Relaxed structures: Pm-3m SrZrO3(100) on Cmcm Sr3Sn2O7(100)

2 cells of SrZrO3(100) on 1 of Sr3Sn2O7(100), with [01-1] along [001]; the film is strained by −1.1% and −2.5% in the plane and +1.0% along its normal. The learned potential PET-MAD placed the film on the substrate, for up to three pairs of terminations. DFT then relaxed up to 6 Å on each side of the interface, with the rest of the substrate held and the rest of the film rigid, and the same atoms of each slab alone.

The strained slab of Pm-3m SrZrO3(100) alone (30 O, 10 Sr and 10 Zr atoms), relaxed in r2SCAN+rVV10:
50
Lattice="5.7091 0 0 0 5.7909 0 0 0 32" pbc="T T F"
O 2.619 2.723 6.641
O 5.468 3.086 6.553
Zr 4.24 1.478 6.743
Zr 1.375 4.325 6.744
O 0.083 0.146 6.865
O 2.934 5.661 6.876
Sr 1.4 1.462 8.629
Sr 4.258 4.335 8.622
O 4.268 1.655 8.721
O 1.337 4.151 8.721
O 2.491 0.332 10.729
Zr 4.255 1.466 10.813
Zr 1.395 4.332 10.813
O 5.34 5.463 10.751
O 0.326 2.54 10.874
O 3.176 3.256 10.851
Sr 1.393 1.452 12.877
O 4.247 1.452 12.877
O 1.393 4.348 12.877
Sr 4.247 4.348 12.877
O 2.82 0.005 14.968
O 5.674 0.005 14.968
Zr 4.247 1.452 14.968
O 2.82 2.9 14.968
O 5.674 2.9 14.968
Zr 1.393 4.348 14.968
Sr 1.393 1.452 17.06
O 4.247 1.452 17.06
O 1.393 4.348 17.06
Sr 4.247 4.348 17.06
O 2.82 0.005 19.151
O 5.674 0.005 19.151
Zr 4.247 1.452 19.151
O 2.82 2.9 19.151
O 5.674 2.9 19.151
Zr 1.393 4.348 19.151
Sr 1.394 1.454 21.174
O 4.248 1.45 21.226
O 1.394 4.346 21.226
Sr 4.248 4.349 21.174
O 2.809 0.006 23.312
O 2.803 2.887 23.307
O 5.663 2.901 23.312
O 5.657 5.782 23.307
Zr 4.243 1.451 23.367
Zr 1.388 4.347 23.367
Sr 1.397 1.464 25.138
Sr 4.251 4.36 25.138
O 4.236 1.438 25.416
O 1.382 4.334 25.416

The interface (58 O, 8 Sn, 22 Sr and 10 Zr atoms), relaxed in r2SCAN+rVV10:
98
Lattice="5.7091 0 0 0 5.7909 0 0 0 53.76" pbc="T T F"
O 1.438 1.78 7.279
O 4.27 4.007 7.279
Sr 4.271 1.554 7.499
Sr 1.43 4.234 7.501
O 5.701 0.005 9.023
O 2.845 5.782 9.037
Sn 1.426 1.437 9.277
Sn 4.282 4.35 9.278
O 0.005 2.9 9.588
O 2.86 2.887 9.595
O 1.421 1.052 11.297
Sr 4.281 1.466 11.308
Sr 1.431 4.325 11.306
O 4.282 4.738 11.297
O 0 2.896 13.018
O 2.854 2.896 13.018
Sn 1.427 1.442 13.313
Sn 4.282 4.349 13.313
O 0 0 13.556
O 2.854 0 13.556
Sr 4.282 1.51 15.129
Sr 1.427 4.281 15.129
O 1.427 1.758 15.34
O 4.282 4.033 15.34
O 4.282 1.137 17.512
O 1.427 4.654 17.512
Sr 1.427 1.386 17.723
Sr 4.282 4.405 17.723
O 0 2.896 19.296
O 2.854 2.896 19.296
Sn 4.282 1.453 19.538
Sn 1.427 4.338 19.538
O 0 0 19.834
O 2.854 0 19.834
Sr 1.467 1.436 21.553
O 4.243 1.83 21.553
O 1.385 3.961 21.553
Sr 4.323 4.357 21.552
O 0.096 0.117 23.29
O 2.95 5.674 23.287
Sn 4.257 1.454 23.571
Sn 1.403 4.337 23.571
O 2.706 2.768 23.797
O 5.561 3.023 23.802
Sr 1.321 1.382 25.39
Sr 4.171 4.41 25.391
O 4.303 1.149 25.594
O 1.455 4.642 25.593
O 1.452 1.702 27.808
O 4.313 4.09 27.808
Sr 4.164 1.512 27.981
Sr 1.302 4.282 27.981
O 5.375 0.299 29.796
O 2.518 5.49 29.795
Zr 1.387 1.463 29.89
Zr 4.239 4.331 29.89
O 3.148 2.571 30.073
O 0.292 3.219 30.075
O 1.355 1.294 31.978
Sr 4.291 1.393 32.036
Sr 1.43 4.408 32.034
O 4.213 4.496 31.978
O 2.824 0.002 34.069
O 5.678 0.002 34.069
Zr 1.396 1.449 34.069
O 2.824 2.897 34.069
O 5.678 2.897 34.069
Zr 4.251 4.345 34.069
O 1.396 1.449 36.16
Sr 4.251 1.449 36.16
Sr 1.396 4.345 36.16
O 4.251 4.345 36.16
O 2.824 0.002 38.252
O 5.678 0.002 38.252
Zr 1.396 1.449 38.252
O 2.824 2.897 38.252
O 5.678 2.897 38.252
Zr 4.251 4.345 38.252
O 1.396 1.449 40.343
Sr 4.251 1.449 40.343
Sr 1.396 4.345 40.343
O 4.251 4.345 40.343
O 2.833 0.007 42.409
Zr 1.398 1.449 42.411
O 2.833 2.891 42.418
O 5.688 2.903 42.409
Zr 4.252 4.344 42.411
O 5.688 5.786 42.418
O 1.4 1.445 44.513
O 4.255 4.34 44.513
Sr 4.247 1.451 44.609
Sr 1.393 4.347 44.609
Zr 1.395 1.448 46.491
O 2.829 2.889 46.477
O 5.679 2.894 46.482
Zr 4.249 4.343 46.491
O 2.824 5.79 46.482
O 5.684 5.784 46.477

The strained slab of Pm-3m SrZrO3(100) alone (30 O, 10 Sr and 10 Zr atoms), relaxed in r2SCAN+rVV10:
50
Lattice="5.7091 0 0 0 5.7909 0 0 0 32" pbc="T T F"
O 1.514 1.741 6.675
O 4.37 4.056 6.675
Sr 4.097 1.571 6.827
Sr 1.24 4.227 6.828
O 5.322 0.346 8.603
O 2.467 5.449 8.604
Zr 1.369 1.458 8.708
Zr 4.223 4.34 8.708
O 3.177 2.54 8.899
O 0.322 3.255 8.9
O 1.359 1.296 10.809
O 4.215 4.499 10.809
Sr 4.281 1.396 10.876
Sr 1.423 4.404 10.876
O 2.821 0.003 12.901
O 5.676 0.003 12.901
Zr 1.394 1.451 12.901
O 2.821 2.899 12.901
O 5.676 2.899 12.901
Zr 4.248 4.346 12.901
O 1.394 1.451 14.993
Sr 4.248 1.451 14.993
Sr 1.394 4.346 14.993
O 4.248 4.346 14.993
O 2.821 0.003 17.084
O 5.676 0.003 17.084
Zr 1.394 1.451 17.084
O 2.821 2.899 17.084
O 5.676 2.899 17.084
Zr 4.248 4.346 17.084
O 1.394 1.451 19.176
Sr 4.248 1.451 19.176
Sr 1.394 4.346 19.176
O 4.248 4.346 19.176
O 2.831 0.009 21.241
Zr 1.395 1.45 21.244
O 5.685 2.904 21.241
Zr 4.25 4.346 21.244
O 2.831 2.892 21.25
O 5.685 5.787 21.25
O 1.398 1.447 23.346
O 4.252 4.342 23.346
Sr 4.245 1.453 23.442
Sr 1.39 4.348 23.442
O 2.822 0 25.315
Zr 1.392 1.449 25.324
O 2.827 2.89 25.31
O 5.676 2.896 25.315
Zr 4.247 4.345 25.324
O 5.682 5.786 25.31
